Relaxed structures: Pna21 CdP2(100) on P4mm BaTiO3(110)

3 cells of CdP2(100) on 4 of BaTiO3(110), with [010] along [1-10]; the film is strained by +4.1% and +4.1% in the plane and −3.7% along its normal. The learned potential PET-MAD placed the film on the substrate, for up to three pairs of terminations. DFT then relaxed up to 6 Å on each side of the interface, with the rest of the substrate held and the rest of the film rigid, and the same atoms of each slab alone.

The interface (28 Ba, 24 Cd, 84 O, 48 P and 28 Ti atoms), relaxed in r2SCAN+rVV10:
212
Lattice="0 5.6231 0 -16.1516 0 0 0 0 51.2" pbc="T T F"
O -14.178 1.396 6.648
O -10.14 1.396 6.648
O -6.103 1.396 6.648
O -2.065 1.396 6.648
Ba -12.116 5.618 7.669
Ba -8.078 5.618 7.669
Ba -4.04 5.618 7.669
Ba -0.002 5.618 7.669
O -12.187 2.929 7.831
O -8.149 2.929 7.831
O -4.111 2.929 7.831
O -0.073 2.929 7.831
Ti -14.093 2.592 7.912
Ti -10.055 2.592 7.912
Ti -6.017 2.592 7.912
Ti -1.979 2.592 7.912
O -14.195 4.353 9.154
O -10.158 4.353 9.154
O -6.12 4.353 9.154
O -2.082 4.353 9.154
O -14.167 1.456 9.318
O -10.129 1.456 9.318
O -6.091 1.456 9.318
O -2.053 1.456 9.318
Ti -14.048 5.542 10.624
Ti -10.01 5.542 10.624
Ti -5.972 5.542 10.624
Ti -1.935 5.542 10.624
O -12.204 5.612 10.622
O -8.167 5.612 10.622
O -4.129 5.612 10.622
O -0.091 5.612 10.622
Ba -16.135 2.79 10.668
Ba -12.098 2.79 10.668
Ba -8.06 2.79 10.668
Ba -4.022 2.79 10.668
O -14.177 1.406 12.05
O -10.139 1.406 12.05
O -6.101 1.406 12.05
O -2.063 1.406 12.05
O -14.177 4.217 12.05
O -10.139 4.217 12.05
O -6.101 4.217 12.05
O -2.063 4.217 12.05
Ba -16.139 0 13.456
Ba -12.101 0 13.456
Ba -8.063 0 13.456
Ba -4.025 0 13.456
Ti -14.064 2.812 13.456
O -12.198 2.812 13.456
Ti -10.026 2.812 13.456
O -8.161 2.812 13.456
Ti -5.989 2.812 13.456
O -4.123 2.812 13.456
Ti -1.951 2.812 13.456
O -0.085 2.812 13.456
O -14.177 1.406 14.862
O -10.139 1.406 14.862
O -6.101 1.406 14.862
O -2.063 1.406 14.862
O -14.177 4.217 14.862
O -10.139 4.217 14.862
O -6.101 4.217 14.862
O -2.063 4.217 14.862
Ti -14.064 0 16.267
O -12.198 0 16.267
Ti -10.026 0 16.267
O -8.161 0 16.267
Ti -5.989 0 16.267
O -4.123 0 16.267
Ti -1.951 0 16.267
O -0.085 0 16.267
Ba -16.139 2.812 16.267
Ba -12.101 2.812 16.267
Ba -8.063 2.812 16.267
Ba -4.025 2.812 16.267
O -14.177 1.406 17.673
O -10.139 1.406 17.673
O -6.101 1.406 17.673
O -2.063 1.406 17.673
O -14.177 4.217 17.673
O -10.139 4.217 17.673
O -6.101 4.217 17.673
O -2.063 4.217 17.673
Ba -16.139 0 19.079
Ba -12.101 0 19.079
Ba -8.063 0 19.079
Ba -4.025 0 19.079
Ti -14.064 2.812 19.079
O -12.198 2.812 19.079
Ti -10.026 2.812 19.079
O -8.161 2.812 19.079
Ti -5.989 2.812 19.079
O -4.123 2.812 19.079
Ti -1.951 2.812 19.079
O -0.085 2.812 19.079
O -10.145 1.447 20.47
O -6.109 1.438 20.453
O -14.183 1.466 20.46
O -2.074 1.454 20.457
O -10.141 4.241 20.519
O -6.102 4.237 20.525
O -14.172 4.258 20.519
O -2.056 4.253 20.524
Ba -8.082 2.831 21.848
Ba -4.007 2.837 21.844
O -12.204 0.045 21.916
O -8.184 0.036 21.903
O -4.142 0.034 21.908
O -0.088 0.053 21.9
Ba -16.116 2.841 21.879
Ba -12.128 2.832 21.873
Ti -14.058 5.598 21.933
Ti -10.024 5.586 21.898
Ti -5.969 5.59 21.896
Ti -1.913 5.595 21.918
O -14.175 1.525 23.233
O -10.14 1.479 23.238
O -6.093 1.532 23.163
O -2.052 1.542 23.193
O -14.212 4.424 23.388
O -10.164 4.39 23.401
O -6.139 4.43 23.422
O -2.07 4.428 23.406
Ti -6.005 2.708 24.51
Ti -10.045 2.706 24.56
Ti -1.969 2.706 24.57
O -8.158 2.923 24.597
O -12.189 2.975 24.63
O -4.124 2.951 24.61
Ti -14.079 2.694 24.656
O -0.09 2.978 24.695
Ba -12.142 0.034 24.874
Ba -8.119 0.078 24.901
Ba -4.032 0.067 24.933
Ba -16.104 0.024 25.039
O -6.111 1.511 25.848
O -14.164 1.507 25.924
O -2.026 1.479 25.869
O -10.265 1.634 25.972
Cd -11.747 2.291 27.612
P -13.641 4.105 27.566
P -2.86 4.272 27.713
Cd -1.176 2.295 27.803
P -8.31 4.174 27.796
Cd -6.546 2.278 27.87
P -12.61 0.051 28.689
P -1.755 0.054 28.939
P -15.21 3.231 28.923
P -7.246 0.047 28.973
P -4.439 3.295 29.001
P -9.87 3.271 29.11
P -0.045 4.799 30.091
P -11.005 4.859 30.052
P -5.494 4.852 30.116
Cd -14.401 1.095 30.297
Cd -9.18 1.061 30.417
Cd -3.7 1.106 30.364
Cd -11.779 3.905 32.292
Cd -6.395 3.905 32.292
Cd -1.011 3.905 32.292
P -13.586 2.022 32.568
P -8.202 2.022 32.568
P -2.818 2.022 32.568
P -12.577 0.426 33.651
P -7.193 0.426 33.651
P -1.81 0.426 33.651
P -15.268 2.88 33.778
P -9.884 2.88 33.778
P -4.5 2.88 33.778
P -10.89 1.281 34.858
P -5.506 1.281 34.858
P -0.122 1.281 34.858
Cd -14.464 5.028 35.143
Cd -9.081 5.028 35.143
Cd -3.697 5.028 35.143
Cd -11.778 2.206 37.066
Cd -6.394 2.206 37.066
Cd -1.01 2.206 37.066
P -13.583 4.088 37.347
P -8.199 4.088 37.347
P -2.815 4.088 37.347
P -12.577 0.063 38.427
P -7.194 0.063 38.427
P -1.81 0.063 38.427
P -15.273 3.23 38.552
P -9.89 3.23 38.552
P -4.506 3.23 38.552
P -10.888 4.828 39.634
P -5.504 4.828 39.634
P -0.121 4.828 39.634
Cd -14.466 1.086 39.913
Cd -9.082 1.086 39.913
Cd -3.699 1.086 39.913
Cd -11.788 3.898 41.824
Cd -6.404 3.898 41.824
Cd -1.02 3.898 41.824
P -13.582 2.039 42.093
P -8.198 2.039 42.093
P -2.814 2.039 42.093
P -12.513 0.466 43.158
P -7.129 0.466 43.158
P -1.745 0.466 43.158
P -15.29 2.83 43.332
P -9.906 2.83 43.332
P -4.523 2.83 43.332
Cd -14.683 5.152 44.2
Cd -9.299 5.152 44.2
Cd -3.915 5.152 44.2
P -11.013 1.403 44.558
P -5.629 1.403 44.558
P -0.245 1.403 44.558

The strained slab of Pna21 CdP2(100) alone (24 Cd and 48 P atoms), relaxed in r2SCAN+rVV10:
72
Lattice="0 5.6231 0 -16.1516 0 0 0 0 30.24" pbc="T T F"
P -13.71 4.298 6.629
P -8.326 4.298 6.629
P -2.941 4.298 6.629
Cd -11.992 2.417 6.98
Cd -6.608 2.417 6.979
Cd -1.224 2.416 6.98
P -12.598 0.097 7.867
P -7.214 0.098 7.867
P -1.83 0.097 7.868
P -15.197 3.346 8.038
P -9.814 3.347 8.038
P -4.43 3.347 8.038
P -10.901 4.908 9.111
P -5.518 4.907 9.11
P -0.134 4.906 9.11
Cd -14.475 1.145 9.382
Cd -9.091 1.146 9.382
Cd -3.707 1.145 9.382
Cd -11.779 3.968 11.31
Cd -6.395 3.968 11.31
Cd -1.012 3.968 11.31
P -13.586 2.086 11.586
P -8.203 2.086 11.586
P -2.819 2.086 11.586
P -12.578 0.49 12.669
P -7.194 0.49 12.669
P -1.81 0.49 12.669
P -15.268 2.944 12.795
P -9.884 2.944 12.795
P -4.5 2.944 12.795
P -10.89 1.345 13.876
P -5.506 1.345 13.876
P -0.122 1.345 13.876
Cd -14.465 5.092 14.161
Cd -9.081 5.092 14.161
Cd -3.697 5.092 14.161
Cd -11.778 2.27 16.084
Cd -6.394 2.27 16.084
Cd -1.01 2.27 16.084
P -13.583 4.152 16.364
P -8.2 4.152 16.364
P -2.816 4.152 16.364
P -12.578 0.127 17.445
P -7.194 0.127 17.445
P -1.81 0.127 17.445
P -15.274 3.293 17.57
P -9.89 3.293 17.57
P -4.506 3.293 17.57
P -10.889 4.892 18.652
P -5.505 4.892 18.652
P -0.121 4.892 18.652
Cd -14.467 1.15 18.931
Cd -9.083 1.15 18.931
Cd -3.699 1.15 18.931
Cd -11.788 3.962 20.842
Cd -6.404 3.962 20.842
Cd -1.021 3.962 20.842
P -13.582 2.103 21.111
P -8.198 2.103 21.111
P -2.814 2.103 21.111
P -12.513 0.529 22.175
P -7.129 0.529 22.175
P -1.746 0.529 22.175
P -15.291 2.894 22.35
P -9.907 2.894 22.35
P -4.523 2.894 22.35
Cd -14.683 5.215 23.218
Cd -9.299 5.215 23.218
Cd -3.915 5.215 23.218
P -11.013 1.467 23.576
P -5.63 1.467 23.576
P -0.246 1.467 23.576
